Relaxed structures: P4/mmm Ca3BN3(110) on R3m MoS2(0001)

2 cells of Ca3BN3(110) on 9 of MoS2(0001), with [1-11] along [1-210]; the film is strained by +1.9% and −4.9% in the plane and +1.1% along its normal. The learned potential PET-MAD placed the film on the substrate, for up to three pairs of terminations. DFT then relaxed up to 6 Å on each side of the interface, with the rest of the substrate held and the rest of the film rigid, and the same atoms of each slab alone.

The interface (18 B, 54 Ca, 36 Mo, 54 N and 72 S atoms), relaxed in r2SCAN+rVV10:
234
Lattice="9.5327 0 0 -4.7663 8.2555 0 0 0 60.48" pbc="T T F"
S 1.587 0.926 7.863
S 4.764 0.926 7.863
S 7.942 0.926 7.863
S -0.002 3.678 7.863
S 3.175 3.678 7.863
S 6.353 3.678 7.863
S -1.591 6.43 7.863
S 1.587 6.43 7.863
S 4.764 6.43 7.863
Mo -0.002 0.009 9.417
Mo 3.175 0.009 9.417
Mo 6.353 0.009 9.417
Mo -1.591 2.76 9.417
Mo 1.586 2.76 9.417
Mo 4.764 2.76 9.417
Mo -3.18 5.512 9.417
Mo -0.002 5.512 9.417
Mo 3.175 5.512 9.417
S 1.587 0.927 10.971
S 4.764 0.927 10.971
S 7.942 0.927 10.971
S -0.002 3.679 10.971
S 3.176 3.679 10.971
S 6.353 3.679 10.971
S -1.591 6.431 10.971
S 1.587 6.431 10.971
S 4.764 6.431 10.971
S 0 0 14.006
S 3.178 0 14.006
S 6.355 0 14.006
S -1.589 2.752 14.006
S 1.589 2.752 14.006
S 4.766 2.752 14.006
S -3.178 5.504 14.006
S 0 5.504 14.006
S 3.178 5.504 14.006
Mo 0 1.835 15.56
Mo 3.178 1.835 15.56
Mo 6.355 1.835 15.56
Mo -1.589 4.586 15.56
Mo 1.589 4.586 15.56
Mo 4.766 4.586 15.56
Mo -3.178 7.338 15.56
Mo 0 7.338 15.56
Mo 3.178 7.338 15.56
S 0 0 17.115
S 3.178 0 17.115
S 6.355 0 17.115
S -1.589 2.752 17.115
S 1.589 2.752 17.115
S 4.766 2.752 17.115
S -3.178 5.504 17.115
S 0 5.504 17.115
S 3.178 5.504 17.115
S 0 1.835 20.209
S 3.178 1.835 20.209
S 6.355 1.835 20.209
S -1.589 4.586 20.209
S 1.589 4.586 20.209
S 4.766 4.586 20.209
S -3.178 7.338 20.209
S 0 7.338 20.209
S 3.178 7.338 20.209
Mo 1.589 0.917 21.763
Mo 4.766 0.917 21.763
Mo 7.944 0.917 21.763
Mo 0 3.669 21.763
Mo 3.178 3.669 21.763
Mo 6.355 3.669 21.763
Mo -1.589 6.421 21.763
Mo 1.589 6.421 21.763
Mo 4.766 6.421 21.763
S 0 1.835 23.318
S 3.178 1.835 23.318
S 6.355 1.835 23.318
S -1.589 4.586 23.318
S 1.589 4.586 23.318
S 4.766 4.586 23.318
S -3.178 7.338 23.318
S 0 7.338 23.318
S 3.178 7.338 23.318
S 1.597 0.916 26.344
S 7.938 0.9 26.322
S 6.35 3.666 26.343
S 4.766 0.905 26.356
S 0.014 3.678 26.354
S 3.185 3.666 26.367
S -1.578 6.408 26.371
S 1.588 6.4 26.383
S 4.762 6.395 26.354
Mo 1.588 2.744 27.907
Mo 4.778 2.739 27.912
Mo 7.948 2.737 27.87
Mo -0.002 5.489 27.94
Mo 3.184 5.493 27.93
Mo 6.356 5.49 27.913
Mo -1.594 8.252 27.911
Mo 1.597 8.254 27.903
Mo 4.761 8.25 27.874
S 7.958 0.919 29.427
S 1.571 0.903 29.451
S 4.764 0.902 29.468
S -0.018 3.631 29.47
S 3.192 3.644 29.477
S 6.374 3.651 29.452
S -1.602 6.428 29.479
S 1.59 6.431 29.497
S 4.781 6.431 29.464
Ca 3.407 5.838 32.152
Ca 0.153 7.718 32.223
Ca 1.015 1.731 32.258
Ca 7.315 3.591 32.271
B 7.745 0.581 32.444
Ca 4.159 2.658 32.415
Ca -3.007 6.796 32.418
N 2.968 0.597 32.504
N 6.579 1.258 32.492
N 1.766 4.05 32.484
B 0.597 4.723 32.45
N 5.354 4.719 32.491
N -0.573 5.39 32.499
N 4.148 8.162 32.478
Ca 2.965 0.596 34.897
Ca 6.148 1.503 34.866
N 0.553 1.993 34.917
B -0.614 2.663 34.909
N 4.153 2.663 34.896
N -1.783 3.332 34.927
Ca 2.157 3.826 34.858
Ca 5.333 4.732 34.891
Ca -1 5.637 34.865
N 2.93 6.124 34.936
N -3.001 6.79 34.896
B 1.763 6.793 34.913
N 0.595 7.464 34.926
Ca 4.531 7.942 34.859
N 2.958 0.601 37.407
B 7.725 0.604 37.406
N 6.553 1.259 37.405
Ca 0.985 1.743 37.404
Ca 4.148 2.664 37.406
Ca 7.314 3.585 37.405
N 1.745 4.069 37.405
B 0.576 4.731 37.406
N 5.341 4.729 37.407
N -0.597 5.387 37.405
Ca 3.368 5.871 37.404
Ca -3.001 6.792 37.406
Ca 0.164 7.713 37.405
N 4.128 8.197 37.405
Ca 2.957 0.6 39.941
Ca 6.122 1.521 39.94
N 0.553 2.005 39.939
B -0.616 2.667 39.941
N 4.15 2.665 39.941
N -1.788 3.323 39.939
Ca 2.176 3.807 39.939
Ca 5.34 4.728 39.941
Ca -1.027 5.649 39.94
N 2.936 6.133 39.939
N -3 6.792 39.941
B 1.768 6.795 39.941
N 0.595 7.451 39.939
Ca 4.56 7.935 39.939
N 2.958 0.601 42.475
B 7.725 0.604 42.475
N 6.553 1.259 42.474
Ca 0.985 1.743 42.473
Ca 4.148 2.664 42.475
Ca 7.314 3.585 42.474
N 1.745 4.069 42.474
B 0.576 4.731 42.475
N 5.341 4.729 42.475
N -0.597 5.387 42.474
Ca 3.368 5.871 42.473
Ca -3.001 6.792 42.475
Ca 0.164 7.713 42.474
N 4.128 8.197 42.474
Ca 2.957 0.6 45.01
Ca 6.122 1.521 45.009
N 0.553 2.005 45.008
B -0.616 2.667 45.01
N 4.15 2.665 45.01
N -1.788 3.323 45.008
Ca 2.176 3.807 45.008
Ca 5.34 4.728 45.01
Ca -1.027 5.649 45.009
N 2.936 6.133 45.008
N -3 6.792 45.01
B 1.768 6.795 45.01
N 0.595 7.451 45.008
Ca 4.56 7.935 45.008
N 2.958 0.601 47.544
B 7.725 0.604 47.544
N 6.553 1.259 47.543
Ca 0.985 1.743 47.542
Ca 4.148 2.664 47.544
Ca 7.314 3.585 47.543
N 1.745 4.069 47.543
B 0.576 4.731 47.544
N 5.341 4.729 47.544
N -0.597 5.387 47.543
Ca 3.368 5.871 47.542
Ca -3.001 6.792 47.544
Ca 0.164 7.713 47.543
N 4.128 8.197 47.543
Ca 2.959 0.599 50.03
Ca 5.342 4.726 50.03
Ca 6.147 1.509 50.072
N 0.548 1.996 50.06
B -0.616 2.668 50.068
N 4.15 2.663 50.061
N -1.783 3.335 50.058
Ca 2.154 3.82 50.073
Ca -1.002 5.637 50.072
N 2.931 6.124 50.06
N -2.999 6.791 50.061
B 1.767 6.796 50.068
N 0.601 7.462 50.058
Ca 4.537 7.947 50.073
N 2.96 0.597 52.511
N 6.559 1.272 52.547
Ca 4.15 2.664 52.473
N 1.746 4.053 52.549
N 5.343 4.724 52.511
N -0.59 5.4 52.547
Ca -3 6.792 52.473
N 4.129 8.18 52.549
B 7.729 0.601 52.593
Ca 1.029 1.716 52.619
Ca 7.275 3.611 52.62
B 0.58 4.729 52.593
Ca 3.412 5.844 52.619
Ca 0.126 7.739 52.62

The strained slab of P4/mmm Ca3BN3(110) alone (18 B, 54 Ca and 54 N atoms), relaxed in r2SCAN+rVV10:
126
Lattice="9.5327 0 0 -4.7663 8.2555 0 0 0 33.6" pbc="T T F"
B 7.725 0.598 6.697
N 6.556 1.272 6.743
Ca 1.02 1.72 6.659
Ca 7.27 3.611 6.661
N 1.747 4.052 6.736
B 0.576 4.726 6.697
N -0.594 5.399 6.743
Ca 3.403 5.847 6.659
Ca 0.121 7.739 6.661
N 4.13 8.18 6.736
N 2.954 0.601 6.765
Ca 4.138 2.67 6.803
N 5.337 4.729 6.765
Ca -3.012 6.798 6.803
Ca 2.952 0.602 9.246
Ca 6.129 1.516 9.203
N 0.539 2 9.206
B -0.628 2.669 9.201
N 4.139 2.668 9.195
N -1.796 3.339 9.21
Ca 2.151 3.82 9.203
Ca 5.334 4.73 9.246
Ca -1.02 5.644 9.203
N 2.922 6.128 9.206
N -3.01 6.796 9.195
B 1.755 6.797 9.201
N 0.587 7.467 9.21
Ca 4.534 7.948 9.203
N 2.948 0.605 11.734
B 7.715 0.608 11.733
N 6.543 1.263 11.732
Ca 0.975 1.748 11.732
Ca 4.138 2.668 11.733
Ca 7.304 3.59 11.733
N 1.734 4.074 11.732
B 0.566 4.736 11.733
N 5.331 4.733 11.734
N -0.606 5.391 11.732
Ca 3.358 5.875 11.732
Ca -3.011 6.796 11.733
Ca 0.154 7.718 11.733
N 4.118 8.201 11.732
Ca 2.947 0.604 14.268
Ca 6.112 1.526 14.267
N 0.543 2.01 14.266
B -0.626 2.672 14.268
N 4.14 2.669 14.268
N -1.798 3.327 14.266
Ca 2.166 3.812 14.266
Ca 5.33 4.732 14.268
Ca -1.037 5.654 14.267
N 2.926 6.137 14.266
N -3.01 6.797 14.268
B 1.758 6.8 14.268
N 0.585 7.455 14.266
Ca 4.55 7.939 14.266
N 2.948 0.605 16.803
B 7.715 0.608 16.802
N 6.543 1.263 16.801
Ca 0.975 1.748 16.8
Ca 4.138 2.668 16.802
Ca 7.304 3.59 16.802
N 1.734 4.074 16.801
B 0.566 4.736 16.802
N 5.331 4.733 16.803
N -0.606 5.391 16.801
Ca 3.358 5.875 16.8
Ca -3.011 6.796 16.802
Ca 0.154 7.718 16.802
N 4.118 8.201 16.801
Ca 2.947 0.604 19.337
Ca 6.112 1.526 19.336
N 0.543 2.01 19.335
B -0.626 2.672 19.337
N 4.14 2.669 19.337
N -1.798 3.327 19.335
Ca 2.166 3.812 19.335
Ca 5.33 4.732 19.337
Ca -1.037 5.654 19.336
N 2.926 6.137 19.335
N -3.01 6.797 19.337
B 1.758 6.8 19.337
N 0.585 7.455 19.335
Ca 4.55 7.939 19.335
N 2.948 0.605 21.871
B 7.715 0.608 21.871
N 6.543 1.263 21.87
Ca 0.975 1.748 21.869
Ca 4.138 2.668 21.871
Ca 7.304 3.59 21.87
N 1.734 4.074 21.87
B 0.566 4.736 21.871
N 5.331 4.733 21.871
N -0.606 5.391 21.87
Ca 3.358 5.875 21.869
Ca -3.011 6.796 21.871
Ca 0.154 7.718 21.87
N 4.118 8.201 21.87
Ca 2.949 0.603 24.357
Ca 6.137 1.514 24.399
N 0.538 2.001 24.387
B -0.626 2.672 24.395
N 4.14 2.667 24.388
N -1.793 3.339 24.385
Ca 2.144 3.824 24.4
Ca 5.332 4.731 24.357
Ca -1.012 5.641 24.399
N 2.921 6.128 24.387
N -3.009 6.795 24.388
B 1.757 6.8 24.395
N 0.591 7.467 24.385
Ca 4.527 7.952 24.4
N 2.95 0.601 26.838
Ca 4.14 2.668 26.8
N 5.333 4.729 26.838
Ca -3.01 6.796 26.8
B 7.719 0.606 26.92
N 6.549 1.276 26.874
Ca 1.019 1.72 26.947
Ca 7.265 3.615 26.947
N 1.736 4.057 26.876
B 0.57 4.733 26.92
N -0.6 5.404 26.874
Ca 3.402 5.848 26.947
Ca 0.116 7.743 26.947
N 4.119 8.185 26.876
